Relaxed structures from a DFT study of one Y atom on free-standing graphene with a divacancy

They can include metastable forms and reference structures, such as a clean host or a free molecule. Learned potentials proposed many of the starting structures, and made any amorphous part.

A slab (C70Y, net moment 1 μB), relaxed in r2SCAN+rVV10:
71
Lattice="14.7285 0 0 -7.3642 12.7552 0 0 0 14" pbc="T T F"
C 5.531 3.896 6.148
C 4.3 4.609 6.14
C 6.761 4.6 6.135
C 4.292 6.022 6.113
C 6.756 6.017 6.129
C 3.065 6.731 6.127
C 5.52 6.722 6.116
C 3.059 8.147 6.138
C 6.752 0.356 6.236
C 9.205 0.353 6.241
C 6.761 1.773 6.206
C 9.213 1.765 6.239
C 5.535 2.485 6.206
C 7.988 2.476 6.195
C 3.079 3.912 6.213
C 7.986 3.894 6.171
C 1.845 4.62 6.229
C 9.215 4.6 6.198
C -3.071 6.027 6.241
C -0.619 6.035 6.23
C 1.837 6.028 6.167
C 9.209 6.015 6.195
C -1.848 6.742 6.235
C 0.605 6.738 6.187
C 7.98 6.719 6.171
C 10.432 6.731 6.231
C 5.513 8.128 6.155
C 7.975 8.136 6.229
C -1.856 8.159 6.248
C 0.6 8.156 6.182
C 4.283 8.845 6.166
C 6.739 8.822 6.229
C -0.625 8.864 6.227
C 1.829 8.861 6.164
C -0.628 10.283 6.247
C 1.826 10.272 6.191
C 4.274 10.259 6.235
C 0.601 10.985 6.217
C 3.057 10.978 6.226
C 0.61 12.402 6.225
C 4.309 1.783 6.303
C 3.092 2.504 6.326
C 10.451 2.471 6.291
C -1.837 3.903 6.341
C 0.617 3.919 6.335
C 10.442 3.896 6.257
C -0.613 4.617 6.301
C 11.662 4.608 6.273
C -4.302 8.15 6.277
C -3.084 8.866 6.302
C 9.197 8.855 6.31
C -1.853 10.995 6.318
C 5.501 10.968 6.333
C -1.842 12.407 6.303
C 3.065 12.395 6.27
C 11.667 0.338 6.368
C 4.3 0.366 6.382
C 11.666 1.771 6.391
C 6.748 10.228 6.359
C -3.095 10.293 6.381
C 5.487 12.359 6.442
C 0.618 2.51 6.515
C 12.908 2.485 6.46
C -5.555 10.27 6.472
C 7.934 10.929 6.543
C -4.31 10.997 6.525
C -0.598 1.827 6.641
C 1.888 1.802 6.554
C -4.293 12.438 6.589
C 1.898 0.432 6.81
Y 7.349 12.633 7.887

A slab (C70Y, net moment 1 μB), relaxed in r2SCAN+rVV10:
71
Lattice="14.7285 0 0 -7.3642 12.7552 0 0 0 14" pbc="T T F"
C 12.962 0.036 6.148
C 11.606 0.475 6.146
C 11.506 1.857 6.132
C -5.394 10.289 6.145
C -4.146 10.894 6.13
C -6.452 11.245 6.147
C 4.292 0.287 6.175
C 6.742 0.345 6.177
C 9.181 0.392 6.169
C 1.676 1.48 6.167
C 13.816 1.502 6.158
C 4.229 1.704 6.193
C 6.69 1.77 6.183
C 9.118 1.809 6.164
C 0.441 2.192 6.167
C 2.951 2.317 6.202
C 5.451 2.459 6.193
C 7.897 2.507 6.177
C 10.311 2.547 6.153
C 12.755 2.458 6.155
C 0.529 3.716 6.203
C 2.993 3.779 6.213
C -1.899 3.861 6.176
C 5.465 3.888 6.203
C 7.911 3.933 6.183
C 10.354 3.948 6.167
C -0.64 4.516 6.194
C 1.774 4.482 6.214
C 4.234 4.568 6.213
C 6.692 4.637 6.197
C 11.614 4.602 6.172
C 9.138 4.657 6.178
C -3.074 6.012 6.177
C -0.598 5.951 6.195
C 1.837 5.952 6.214
C 4.287 6.026 6.218
C 6.727 6.074 6.203
C 9.174 6.071 6.182
C -1.814 6.68 6.183
C 0.633 6.678 6.204
C 3.073 6.727 6.219
C 10.434 6.738 6.176
C 5.524 6.801 6.213
C 7.958 6.8 6.192
C -4.253 8.148 6.168
C -1.779 8.094 6.177
C 0.668 8.115 6.198
C 3.126 8.185 6.214
C 8 8.235 6.191
C 5.587 8.271 6.214
C -2.994 8.802 6.163
C -0.551 8.818 6.183
C 1.894 8.864 6.204
C 9.26 8.888 6.169
C 4.367 8.975 6.215
C 6.832 9.035 6.206
C -2.951 10.204 6.151
C -0.538 10.244 6.178
C 1.908 10.293 6.193
C 4.407 10.435 6.207
C 6.92 10.562 6.168
C -1.76 10.942 6.166
C 0.669 10.981 6.183
C 3.13 11.047 6.192
C 5.685 11.275 6.168
C -4.25 12.276 6.154
C -1.823 12.36 6.171
C 0.617 12.406 6.176
C 3.066 12.464 6.17
C -5.609 12.717 6.158
Y 7.333 12.704 7.87

A slab (C70Y, net moment 1 μB), relaxed in r2SCAN+rVV10:
71
Lattice="14.7285 0 0 -7.3642 12.7552 0 0 0 14" pbc="T T F"
C 11.61 0.477 6.149
C 9.119 1.811 6.142
C 11.506 1.859 6.116
C 10.311 2.549 6.128
C 12.753 2.463 6.14
C 10.354 3.951 6.139
C 11.613 4.605 6.149
C -2.994 8.804 6.148
C -2.95 10.205 6.137
C -4.145 10.895 6.127
C -1.758 10.944 6.145
C -4.245 12.278 6.149
C 12.969 0.037 6.166
C 4.295 0.288 6.168
C 6.744 0.346 6.158
C 9.183 0.393 6.152
C 1.675 1.476 6.186
C 13.81 1.507 6.156
C 4.23 1.705 6.198
C 6.691 1.771 6.168
C 0.439 2.19 6.184
C 2.953 2.317 6.224
C 5.452 2.46 6.192
C 7.898 2.509 6.158
C 0.528 3.717 6.221
C 2.993 3.777 6.237
C -1.9 3.865 6.161
C 5.465 3.889 6.21
C 7.911 3.934 6.168
C -0.64 4.517 6.193
C 1.773 4.482 6.235
C 4.234 4.567 6.233
C 6.692 4.638 6.197
C 9.138 4.659 6.156
C -3.074 6.015 6.157
C -0.598 5.953 6.189
C 1.836 5.951 6.231
C 4.287 6.026 6.241
C 6.727 6.075 6.21
C 9.174 6.073 6.168
C -1.814 6.681 6.167
C 0.633 6.679 6.207
C 3.073 6.727 6.239
C 10.434 6.741 6.159
C 5.523 6.801 6.232
C 7.958 6.802 6.192
C -1.778 8.095 6.159
C 0.669 8.116 6.194
C -4.254 8.151 6.158
C 3.126 8.185 6.23
C 8.001 8.237 6.198
C 5.586 8.271 6.233
C -0.55 8.82 6.168
C 1.895 8.865 6.206
C 9.259 8.892 6.173
C 4.368 8.975 6.231
C 6.832 9.038 6.218
C -0.536 10.245 6.158
C -5.394 10.294 6.158
C 1.909 10.294 6.188
C 4.409 10.437 6.215
C 6.92 10.562 6.184
C 0.67 10.983 6.167
C 3.131 11.049 6.192
C -6.455 11.251 6.172
C 5.685 11.275 6.182
C -1.821 12.361 6.155
C 0.619 12.408 6.157
C 3.069 12.466 6.165
C -5.602 12.715 6.161
Y 0.026 0.054 7.884

A slab (C70Y), relaxed in r2SCAN+rVV10:
71
Lattice="14.7285 0 0 -7.3642 12.7552 0 0 0 14" pbc="T T F"
C 3.082 3.916 6.126
C 5.533 3.895 6.129
C 1.848 4.628 6.126
C 4.305 4.612 6.1
C 1.84 6.035 6.1
C 4.296 6.026 6.1
C 0.604 6.741 6.129
C 3.069 6.735 6.1
C 5.524 6.725 6.144
C 3.06 8.148 6.145
C 6.75 0.354 6.234
C 4.305 1.78 6.204
C 6.761 1.77 6.205
C 3.093 2.505 6.199
C 5.536 2.482 6.167
C 7.99 2.472 6.229
C 0.621 3.932 6.198
C 7.987 3.889 6.201
C -0.614 4.619 6.203
C 6.763 4.598 6.152
C 9.218 4.595 6.227
C -3.071 6.024 6.232
C -0.62 6.036 6.165
C 6.756 6.016 6.164
C 9.211 6.011 6.229
C -1.85 6.742 6.204
C 7.98 6.719 6.228
C 5.515 8.132 6.225
C -1.856 8.157 6.228
C 0.599 8.157 6.152
C 4.283 8.844 6.226
C -0.628 8.863 6.202
C 1.829 8.86 6.165
C -0.632 10.281 6.229
C 1.827 10.271 6.229
C 0.598 10.983 6.232
C 9.205 0.348 6.308
C 4.289 0.361 6.273
C 1.873 1.797 6.301
C 9.216 1.759 6.305
C 0.618 2.522 6.3
C -1.834 3.896 6.272
C 10.447 3.887 6.276
C 11.664 4.603 6.258
C 10.431 6.728 6.25
C -4.304 8.147 6.306
C 7.972 8.132 6.325
C -3.086 8.862 6.304
C -1.859 10.992 6.278
C 3.054 10.971 6.326
C -1.847 12.404 6.26
C 0.608 12.399 6.253
C 10.458 2.46 6.352
C 12.918 2.477 6.406
C 6.74 8.827 6.355
C 9.194 8.851 6.388
C -3.1 10.288 6.352
C 4.272 10.252 6.356
C -4.316 12.427 6.407
C 3.066 12.389 6.39
C 1.857 0.413 6.46
C -0.573 1.816 6.459
C 11.673 1.756 6.479
C -4.318 10.989 6.479
C 11.663 0.319 6.57
C 6.739 10.223 6.593
C -5.557 10.261 6.569
C 5.481 10.949 6.594
C 7.941 10.906 6.82
C 5.472 12.331 6.821
Y 0.084 0.148 7.9

A slab (C70), relaxed in r2SCAN+rVV10:
70
Lattice="14.7285 0 0 -7.3642 12.7552 0 0 0 14" pbc="T T F"
C 1.77 0.021 7.009
C 4.291 0.303 7.017
C 6.745 0.35 7.018
C 9.188 0.387 7.005
C 11.63 0.453 6.992
C -0.87 1.546 6.988
C 1.689 1.477 7.004
C 4.233 1.712 7.019
C 6.7 1.773 7.022
C 9.134 1.802 7.008
C 11.532 1.846 6.99
C 0.431 2.203 6.992
C 2.953 2.322 7.01
C 5.462 2.465 7.023
C 7.913 2.503 7.018
C 10.34 2.535 6.998
C 12.788 2.458 6.985
C 0.532 3.72 6.986
C 2.997 3.786 7.004
C -1.887 3.87 6.981
C 5.473 3.888 7.019
C 7.923 3.93 7.016
C 10.371 3.945 6.996
C -0.638 4.524 6.98
C 1.777 4.491 6.991
C 4.236 4.569 7.01
C 6.703 4.635 7.018
C 11.623 4.606 6.986
C 9.154 4.652 7.005
C -3.073 6.018 6.986
C -0.6 5.964 6.978
C 1.836 5.955 6.985
C 4.288 6.029 7.003
C 6.734 6.073 7.012
C 9.179 6.068 7.003
C -1.818 6.691 6.981
C 0.627 6.686 6.979
C 3.074 6.73 6.991
C 10.434 6.741 6.995
C 5.526 6.803 7.006
C 7.961 6.794 7.008
C -1.792 8.106 6.987
C 0.659 8.124 6.982
C -4.262 8.153 6.999
C 3.125 8.189 6.988
C 7.999 8.235 7.006
C 5.585 8.268 7.001
C -3.01 8.813 6.997
C -0.561 8.828 6.988
C 1.889 8.87 6.985
C 9.248 8.889 7.005
C 4.364 8.972 6.993
C 6.83 9.038 7.004
C -2.978 10.224 7.006
C -5.426 10.3 7.008
C -0.551 10.255 6.999
C 1.9 10.294 6.992
C 4.409 10.436 6.992
C 6.931 10.555 7.002
C -4.17 10.912 7.01
C -1.772 10.956 7.008
C 0.662 10.986 7
C 3.128 11.047 6.993
C 8.232 11.213 7.006
C 5.672 11.282 6.995
C -4.269 12.306 7.013
C -1.827 12.371 7.016
C 0.617 12.409 7.009
C 3.07 12.456 6.997
C 5.591 12.737 6.992
